Relaxed surfaces of VSc2Te4 (C2/m)

Miller indices refer to the conventional cell with roughly a = 15.1 Å, b = 4.1 Å, c = 7.2 Å, beta = 117.3°. A slab's termination, or an adsorbate's site, needn't be the most stable one. Unless it was free, the lattice is the bulk crystal's, which may come from another functional.

A (20-1) slab (8 Sc, 16 Te and 4 V atoms), relaxed in r2SCAN:
28
Lattice="7.8177 0 0 -2.143 7.906 0 0 0 24.794" pbc="T T F"
Te 0.388 2.228 7.389
Te -0.683 6.18 7.389
Sc 2.862 0.778 7.936
Te 4.311 3.291 7.886
Sc 1.79 4.731 7.936
Te 3.24 7.244 7.886
V 0.027 0.007 9.214
V -1.044 3.96 9.214
Te 2.407 0.654 10.687
Te 1.335 4.607 10.687
Sc 3.85 3.166 10.765
Sc 2.778 7.119 10.765
Te 6.433 1.745 11.041
Te 5.361 5.698 11.041
Te 3.703 3.125 13.753
Te 2.631 7.078 13.753
Sc 6.286 1.705 14.029
Sc 5.214 5.658 14.029
Te 0.983 0.263 14.107
Te -0.089 4.216 14.107
V 3.362 0.91 15.58
V 2.291 4.863 15.58
Sc 0.528 0.139 16.858
Te 5.825 1.579 16.908
Sc -0.544 4.092 16.858
Te 4.753 5.532 16.908
Te 1.93 2.643 17.405
Te 0.858 6.596 17.405

A (311) slab (20 Sc, 40 Te and 10 V atoms), relaxed in r2SCAN:
70
Lattice="9.6739 0 0 -0.0393 16.5674 0 0 0 25.6171" pbc="T T F"
Te 2.87 4.101 7.413
Te 2.85 12.384 7.413
Te 2.799 0.049 7.599
Te 2.78 8.333 7.599
Sc 4.744 6.126 8.064
Te 6.825 8.218 8.095
Sc 4.724 14.41 8.064
Te 6.806 16.502 8.095
Sc 4.882 2.211 8.207
V 9.649 8.268 8.222
Sc 4.862 10.495 8.207
V 9.63 16.551 8.222
Te 6.837 4.253 8.278
Te 6.817 12.536 8.278
Te 0.166 2.127 9.873
Te 0.147 10.411 9.873
Te 0.221 6.231 10.011
Te 0.202 14.515 10.011
Sc 2.259 4.085 10.219
Sc 2.239 12.369 10.219
V 7.042 6.26 10.315
V 7.022 14.544 10.315
Sc 2.251 0.147 10.494
Sc 2.232 8.43 10.494
Te 4.289 2.135 10.934
Te 4.219 6.26 10.864
Te 4.269 10.419 10.934
Te 4.2 14.544 10.864
Te 7.263 0.04 12.286
Te 7.244 8.324 12.286
Te 7.286 4.261 12.433
Te 7.266 12.545 12.433
Sc 9.278 2.049 12.692
Sc 9.258 10.333 12.692
V 4.449 4.223 12.809
V 4.43 12.506 12.809
Sc 9.294 6.396 12.925
Sc 9.274 14.68 12.925
Te 1.612 4.184 13.184
Te 1.593 12.468 13.184
Te 1.655 0.121 13.331
Te 1.635 8.405 13.331
Te 4.61 6.31 14.683
Te 4.59 14.594 14.683
Te 4.679 2.185 14.753
Te 4.659 10.469 14.753
Sc 6.667 0.015 15.123
Sc 6.647 8.299 15.123
V 1.856 2.185 15.302
V 1.837 10.469 15.302
Sc 6.639 4.36 15.398
Sc 6.62 12.644 15.398
Te 8.677 2.214 15.606
Te 8.657 10.498 15.606
Te 8.732 6.318 15.744
Te 8.713 14.602 15.744
Te 2.062 4.192 17.339
Te 2.042 12.476 17.339
V 8.923 0.177 17.395
Sc 4.016 6.234 17.41
V 8.903 8.461 17.395
Sc 3.997 14.518 17.41
Te 2.073 0.227 17.523
Te 2.053 8.511 17.523
Sc 4.154 2.319 17.553
Sc 4.135 10.603 17.553
Te 6.119 0.112 18.018
Te 6.099 8.396 18.018
Te 6.028 4.345 18.204
Te 6.009 12.628 18.204

A (011) slab (24 Sc, 48 Te and 12 V atoms), relaxed in r2SCAN:
84
Lattice="13.7996 0 0 2.5988 16.3623 0 0 0 25.2254" pbc="T T F"
Te 5.503 1.407 7.588
Te 6.101 5.337 7.553
Te 6.801 9.524 7.567
Te 7.208 13.438 7.553
Sc 4.002 3.725 8.404
Sc 5.157 11.634 8.396
Sc 4.751 7.732 8.5
Sc 6.133 15.928 8.462
Te 1.761 1.978 8.712
Te 2.918 9.973 8.838
Te 11.244 0.25 9.016
Te 2.339 6.03 9.005
Te 3.59 14.158 9.007
Te 12.747 8.463 9.138
Te 12.297 4.508 9.21
V 6.81 3.204 9.303
V 8.038 11.345 9.293
Te 13.556 12.657 9.253
V 13.826 0.228 9.57
Sc 10.78 6.701 10.132
Sc 11.965 14.766 10.197
Sc 10.382 2.782 10.343
Sc 11.665 10.806 10.299
Te 8.534 4.967 10.652
Te 9.778 13.061 10.665
Te 7.961 0.999 10.782
V 13.841 6.341 10.75
Te 9.215 9.167 10.802
V 15.06 14.492 10.774
Te 4.807 3.535 11.173
Te 5.555 7.592 11.171
Te 6.052 11.7 11.16
Te 6.859 15.797 11.151
Sc 2.521 1.742 11.586
Sc 3.773 9.852 11.551
Sc 3.258 5.955 11.772
Sc 4.593 14.155 11.79
Te 0.167 0.065 12.261
Te 1.509 8.222 12.255
Te 0.969 4.145 12.397
Te 2.289 12.35 12.396
V 5.753 1.307 12.606
V 6.999 9.484 12.63
Te 11.783 6.647 12.84
Te 13.061 14.804 12.841
Te 11.242 2.57 12.982
Te 12.585 10.726 12.975
Sc 10.758 12.998 13.446
Sc 9.494 4.836 13.465
Sc 8.979 0.939 13.686
Sc 10.23 9.049 13.651
Te 7.196 3.199 14.065
Te 7.944 7.257 14.064
Te 8.491 11.357 14.085
Te 9.298 15.453 14.076
Te 3.537 1.624 14.435
V 12.71 4.451 14.487
Te 4.791 9.793 14.454
V 14.09 12.662 14.461
Te 4.218 5.824 14.585
Te 5.573 14.092 14.571
Sc 2.37 8.01 14.894
Sc 3.685 16.348 14.937
Sc 3.386 12.388 15.039
Sc 1.972 4.09 15.105
V 12.725 10.562 15.666
V 5.941 7.588 15.933
V 7.312 15.808 15.943
Te 14.254 6.283 16.027
Te 15.594 14.497 15.983
Te 13.804 2.328 16.099
Te 10.412 4.762 16.232
Te 15.307 10.542 16.22
Te 11.76 12.995 16.229
Te 9.833 0.819 16.398
Te 10.99 8.813 16.525
Sc 8 3.059 16.736
Sc 8.749 7.066 16.833
Sc 9.217 11.226 16.774
Sc 10.193 15.519 16.841
Te 7.248 9.384 17.648
Te 5.951 1.267 17.669
Te 6.65 5.454 17.683
Te 8.142 13.715 17.683

A (11-1) slab (12 Sc, 24 Te and 6 V atoms), relaxed in r2SCAN:
42
Lattice="7.7443 0 0 -0.9663 14.0927 0 0 0 24.4364" pbc="T T F"
Te 5.269 0.709 7.392
Te 3.125 4.517 7.417
Te 0.914 7.756 7.392
Te 6.514 11.563 7.417
Sc 0.705 5.255 8.688
Sc 4.094 12.301 8.688
Sc 3.116 2.015 8.762
V 3.242 6.953 8.803
Sc 6.505 9.061 8.762
V 6.631 13.999 8.803
Te 0.355 2.553 9.641
Te 3.744 9.599 9.641
Te 5.859 6.271 9.836
Te 1.504 13.317 9.836
Te 4.371 2.768 11.137
Te 1.981 6.179 11.129
Te 0.016 9.814 11.137
Te 5.37 13.225 11.129
Sc 1.707 3.412 12.109
Sc 5.096 10.459 12.109
V 4.47 5.335 12.218
V 0.115 12.381 12.218
Sc 3.844 0.211 12.327
Sc 7.233 7.257 12.327
Te 1.18 0.855 13.299
Te 6.959 4.49 13.308
Te 4.569 7.901 13.299
Te 2.604 11.537 13.308
Te 3.081 4.398 14.601
Te 6.47 11.445 14.601
Te 5.197 1.07 14.796
Te 0.841 8.116 14.796
V 5.698 3.717 15.633
V 1.343 10.763 15.633
Sc 2.435 1.608 15.674
Sc 0.491 5.415 15.748
Sc 5.824 8.654 15.674
Sc 3.88 12.461 15.748
Te 0.282 2.914 17.044
Te 5.815 6.153 17.02
Te 3.671 9.96 17.044
Te 1.46 13.199 17.02

A (110) slab (8 Sc, 16 Te and 4 V atoms), relaxed in r2SCAN:
28
Lattice="7.2011 0 0 -3.5213 6.8975 0 0 0 29.5607" pbc="T T F"
Te 2.614 6.558 7.404
Te 1.672 2.699 7.916
Sc 3.758 0.89 8.247
V 3.534 4.448 9.043
Te -1.136 5.7 9.414
Sc 0.26 0.815 9.672
Te 4.897 2.248 10.412
Te 2.542 5.463 11.394
Sc -0.018 6.872 11.88
Te 1.305 1.782 12.266
V 3.668 3.249 12.815
Te -1.147 4.68 13.311
Sc 3.853 6.507 13.802
Te 4.812 1.064 14.297
Te 2.539 4.237 15.267
Sc -0.023 5.692 15.762
Te 1.297 0.621 16.252
V 3.683 2.052 16.749
Te -1.155 3.519 17.297
Sc 3.848 5.327 17.684
Te 1.288 6.735 18.169
Te 2.454 3.053 19.152
Sc -0.11 4.486 19.891
Te -2.235 6.498 20.15
V 3.817 0.853 20.521
Sc 3.593 4.411 21.317
Te 5.68 2.602 21.647
Te 1.215 5.64 22.159

A (11-2) slab (16 Sc, 32 Te and 8 V atoms), relaxed in r2SCAN:
56
Lattice="9.7317 0 0 -3.6734 15.0468 0 0 0 25.5143" pbc="T T F"
Te 5.823 7.377 7.91
Te 3.969 14.883 7.947
Te 0.283 6.552 8.194
Te -1.589 14.051 8.225
Sc 3.063 7.192 8.478
Sc 1.233 14.63 8.559
Te 0.403 2.757 8.977
Te -1.347 10.204 9.135
Te 4.693 2.223 9.543
Sc 7.475 2.157 9.542
Te 2.748 9.685 9.548
Sc 5.635 9.717 9.469
V 2.325 1.193 9.754
V -1.804 7.54 9.98
V 5.975 14.995 10.03
Sc 0.484 5.289 10.695
Te 3.355 5.571 10.73
Sc -1.386 12.511 10.791
Te 1.506 13.048 10.791
Te 7.281 4.833 10.853
Te 5.4 12.341 10.895
Te 7.788 0.888 12.041
Sc 2.947 8.179 12
Te 5.973 8.41 11.99
Sc 4.747 0.551 12.075
Te 0.101 7.788 12.123
Te 1.858 0.182 12.181
V 5.309 5.789 12.73
V 3.472 13.292 12.785
Te 0.864 3.853 13.333
Sc 7.707 3.484 13.44
Te -1.053 11.293 13.392
Te 4.665 3.147 13.473
Te 2.807 10.672 13.524
Sc 5.833 10.903 13.514
Te 3.38 6.741 14.619
Te 7.275 6.033 14.724
Sc 0.435 6.571 14.723
Te 1.499 14.248 14.661
Te 5.425 13.511 14.784
Sc -1.436 13.793 14.819
V 2.805 4.086 15.484
V 0.852 11.542 15.535
V 0.396 2.842 15.76
Te 7.761 1.812 15.972
Sc 4.978 1.878 15.973
Sc 3.146 9.364 16.045
Te 6.032 9.397 15.967
Te 0.396 8.878 16.38
Te 2.319 1.278 16.537
Sc 7.547 4.451 16.955
Sc 5.717 11.889 17.036
Te 0.637 5.03 17.289
Te -1.235 12.53 17.321
Te 4.811 4.198 17.567
Te 2.957 11.704 17.604

A (011) slab (24 Sc, 48 Te and 12 V atoms), relaxed in r2SCAN with the first 36 atoms held:
84
Lattice="13.7996 0 0 2.5988 16.3623 0 0 0 25.106" pbc="T T F"
Te 9.637 6.885 10.698
Te 10.936 15.067 10.698
Te 9.122 2.839 10.772
Te 10.422 11.02 10.772
V 0 0 10.892
V 1.299 8.181 10.892
Te 5.977 5.342 11.011
Te 7.276 13.523 11.011
Te 5.462 1.296 11.085
Te 6.761 9.477 11.085
Sc 3.708 3.523 11.666
Sc 5.008 11.704 11.666
Sc 4.532 7.821 11.838
Sc 5.831 16.002 11.838
Te 1.479 1.867 12.419
Te 2.778 10.048 12.419
Te 2.264 6.002 12.493
Te 3.563 14.183 12.493
V 6.941 3.162 12.613
V 8.24 11.344 12.613
Te 11.618 0.323 12.732
Te 12.917 8.504 12.732
Te 12.403 4.458 12.806
Te 13.702 12.639 12.806
Sc 10.649 6.685 13.387
Sc 11.948 14.867 13.387
Sc 10.173 2.802 13.559
Sc 11.473 10.983 13.559
Te 8.42 5.029 14.14
Te 9.719 13.21 14.14
Te 7.905 0.983 14.214
Te 9.204 9.164 14.214
V 13.882 6.325 14.334
V 15.181 14.506 14.334
Te 4.759 3.486 14.453
Te 6.059 11.667 14.453
Te 6.732 3.275 7.488
Te 7.258 7.213 7.473
Te 8.032 11.456 7.488
Te 8.557 15.394 7.473
Sc 5.204 5.505 8.29
Sc 6.503 13.686 8.29
Sc 4.726 1.454 8.425
Sc 6.025 9.635 8.425
Te 2.954 3.827 8.682
Te 4.254 12.009 8.682
Te 12.504 2.149 9.013
Te 3.524 7.91 9.01
Te 13.803 10.33 9.013
Te 4.823 16.091 9.01
V 8.032 5.069 9.231
Te 13.521 6.392 9.244
V 9.331 13.25 9.231
Te 14.821 14.573 9.244
V 1.244 2.148 9.721
V 2.544 10.329 9.721
Sc 10.588 0.312 10.124
Sc 11.887 8.493 10.124
Sc 11.5 4.663 10.243
Sc 12.799 12.844 10.243
Te 5.474 7.707 14.622
Te 6.773 15.888 14.622
Sc 2.354 1.781 15.116
Sc 3.653 9.962 15.116
Sc 3.208 5.971 15.195
Sc 4.507 14.152 15.195
Te 1.635 8.17 15.932
Te 2.934 16.351 15.932
V 5.918 1.28 16.05
Te 1.179 4.206 16.028
V 7.218 9.462 16.05
Te 2.478 12.387 16.028
Te 11.669 6.636 16.108
Te 12.968 14.818 16.108
Te 11.109 2.68 16.26
Te 12.408 10.861 16.26
Sc 9.309 4.893 16.777
Sc 10.608 13.074 16.777
Sc 8.95 0.93 16.868
Sc 10.25 9.111 16.868
Te 7.276 3.097 17.694
Te 8.123 7.383 17.717
Te 8.575 11.278 17.694
Te 9.423 15.565 17.717

A (100) slab (8 Sc, 16 Te and 4 V atoms), relaxed in r2SCAN:
28
Lattice="7.2011 0 0 0.0013 8.1913 0 0 0 28.0749" pbc="T T F"
V 7.179 4.096 7.899
Te 2.424 4.092 8.93
Te 2.43 8.189 8.939
Te 6.042 2.022 9.096
Te 6.043 6.167 9.104
Sc 3.53 1.992 10.646
Sc 3.529 6.196 10.647
Sc 0.23 8.19 10.744
Sc 0.109 4.092 10.922
Te 4.784 4.092 12.4
Te 4.868 8.189 12.386
Te 1.299 2.031 12.496
Te 1.299 6.157 12.495
V 3.68 2.023 14.039
V 3.681 6.161 14.037
Te 6.061 2.027 15.581
Te 6.062 6.153 15.58
Te 2.576 4.093 15.677
Te 2.494 8.187 15.69
Sc 0.05 4.092 17.155
Sc 7.132 8.186 17.333
Sc 3.831 1.989 17.429
Sc 3.83 6.193 17.429
Te 1.317 2.017 18.973
Te 1.318 6.163 18.98
Te 4.936 4.093 19.146
Te 4.931 8.187 19.137
V 0.18 4.089 20.178

A (40-1) slab (12 Sc, 24 Te and 6 V atoms), relaxed in r2SCAN:
42
Lattice="8.1913 0 0 2.0465 12.7193 0 0 0 26.0886" pbc="T T F"
Te 4.094 2.945 7.51
Te 8.19 2.955 7.482
V 4.096 0.286 7.817
Sc 1.982 4.689 8.576
Sc 6.209 4.688 8.577
Te 4.094 6.652 9.094
Te 8.189 6.736 9.126
Te 4.089 12.584 9.461
Te 8.194 12.586 9.467
Sc 8.191 1.859 10.152
Sc 4.093 1.872 10.392
V 6.155 6.544 11.149
V 2.03 6.55 11.15
Te 2.016 3.685 11.188
Te 6.175 3.683 11.188
Te 2.046 9.395 11.227
Te 6.135 9.384 11.224
Sc 4.102 11.213 12.121
Sc 8.178 11.21 12.12
Te 8.188 0.504 12.873
Te 4.092 0.505 12.967
Te 4.092 6.454 13.124
Te 8.188 6.456 13.217
Sc 2.053 8.469 13.97
Sc 6.129 8.465 13.97
V 2.029 0.415 14.941
V 6.154 0.409 14.941
Te 2.009 3.276 14.903
Te 6.169 3.274 14.902
Te 4.095 10.294 14.867
Te 8.185 10.284 14.863
Sc 4.091 5.087 15.699
Sc 8.185 5.1 15.939
Te 2.036 7.092 16.623
Te 6.142 7.094 16.63
Te 8.186 0.223 16.965
Te 4.09 0.307 16.997
Sc 1.975 2.271 17.513
Sc 6.202 2.269 17.514
V 4.088 6.673 18.273
Te 4.091 4.014 18.58
Te 8.186 4.004 18.608

A (201) slab (12 Sc, 24 Te and 6 V atoms), relaxed in r2SCAN:
42
Lattice="8.1913 0 0 2.0429 12.5846 0 0 0 24.8899" pbc="T T F"
Te 4.098 0.713 7.307
Te 8.194 0.713 7.307
Te 2.045 7.897 7.6
Te 6.14 7.897 7.6
Sc 2.046 10.621 8.219
Sc 6.142 10.621 8.219
V 4.093 6.366 8.781
V 8.188 6.366 8.781
Sc 2.051 1.246 9.293
Sc 6.146 1.246 9.293
Te 2.048 4.322 9.31
Te 6.143 4.322 9.31
Te 4.094 10.899 10.05
Te 8.19 10.899 10.05
Te 4.097 7.401 11.348
Te 8.193 7.401 11.348
Te 4.098 1.488 11.476
Te 8.194 1.488 11.476
Sc 4.098 4.514 11.512
Sc 8.194 4.514 11.512
V 4.093 12.271 12.445
V 8.189 12.271 12.445
Sc 2.045 7.444 13.378
Sc 6.141 7.444 13.378
Te 2.046 10.47 13.414
Te 6.141 10.47 13.414
Te 2.046 4.557 13.542
Te 6.142 4.557 13.542
Te 2.05 1.06 14.84
Te 6.145 1.06 14.84
Te 4.096 7.636 15.58
Te 8.192 7.636 15.58
Sc 4.093 10.712 15.597
Sc 8.188 10.712 15.597
V 2.051 5.592 16.109
V 6.147 5.592 16.109
Sc 4.097 1.338 16.671
Sc 8.193 1.338 16.671
Te 4.099 4.061 17.29
Te 8.194 4.061 17.29
Te 2.045 11.246 17.583
Te 6.141 11.246 17.583

A (511) slab (24 Sc, 48 Te and 12 V atoms), relaxed in r2SCAN:
84
Lattice="14.0062 0 0 6.5751 14.8074 0 0 0 26.1414" pbc="T T F"
Te 6.331 0.753 7.441
Te 16.634 8.19 7.493
Te 14.796 12.003 7.609
Te 4.494 4.59 7.664
V 2.137 3.351 7.758
Sc 7.033 3.266 8.483
Sc 17.237 10.792 8.499
Sc 15.38 14.647 8.648
Sc 5.095 7.396 8.696
Te 7.817 6.094 8.922
Te 18.136 13.548 9.019
Te 9.645 2.553 9.116
Te 5.898 10.031 9.144
Te 10.941 12.354 9.238
Te 14.679 4.955 9.303
Te 2.445 1.225 9.394
Te 12.746 8.615 9.399
V 10.228 7.317 9.591
V 20.488 14.734 9.687
Sc 5.234 0.125 10.035
Sc 15.469 7.689 10.075
Sc 13.514 11.428 10.123
Sc 3.339 4.104 10.424
Te 5.923 2.911 11.093
V 8.5 4.24 11.131
Te 16.169 10.38 11.114
Te 4.035 6.738 11.197
Te 9.169 9.2 11.22
V 18.775 11.676 11.198
Te 14.328 14.05 11.157
Te 12.874 1.811 11.311
Te 11.068 5.48 11.407
Te 7.343 12.91 11.488
Sc 10.114 11.868 11.89
Sc 13.781 4.436 12.036
Sc 11.825 8.331 12.178
Sc 1.466 0.886 12.302
Te 14.457 7.172 12.9
Te 12.609 10.952 12.939
Te 10.736 14.587 12.87
Te 2.309 3.539 13.044
V 6.709 1.029 13.057
Te 7.365 6.004 13.1
V 16.972 8.514 13.086
Te 9.224 2.371 13.244
Te 17.647 13.398 13.204
Te 5.514 9.763 13.274
Sc 8.208 8.657 13.843
Sc 11.855 1.212 13.966
Sc 9.899 5.107 14.108
Sc 6.136 12.482 14.255
Te 12.612 4.063 14.737
Te 8.906 11.44 14.656
Te 10.806 7.732 14.833
Te 0.505 0.343 14.925
Te 5.64 2.804 14.947
V 11.48 12.674 14.946
V 15.18 5.303 15.013
Te 15.928 10.299 14.987
Te 14.087 13.97 15.03
Te 3.751 6.631 15.05
Sc 6.336 5.439 15.72
Sc 16.741 12.921 16.021
Sc 8.211 1.853 16.068
Sc 4.44 9.417 16.109
V 9.768 9.616 16.457
V 13.452 2.226 16.553
Te 10.934 0.927 16.745
Te 9.001 4.588 16.841
Te 7.229 8.317 16.75
Te 19.315 11.995 16.906
Te 14.036 6.99 17.029
Te 10.352 14.319 17
Te 12.12 10.802 17.125
Te 1.858 3.449 17.222
Sc 4.579 2.147 17.447
Sc 14.876 9.703 17.496
Sc 13.019 13.558 17.645
Sc 16.648 6.276 17.661
V 7.538 6.192 18.386
Te 5.181 4.952 18.48
Te 15.46 12.347 18.534
Te 7.047 1.353 18.65
Te 17.35 8.789 18.703
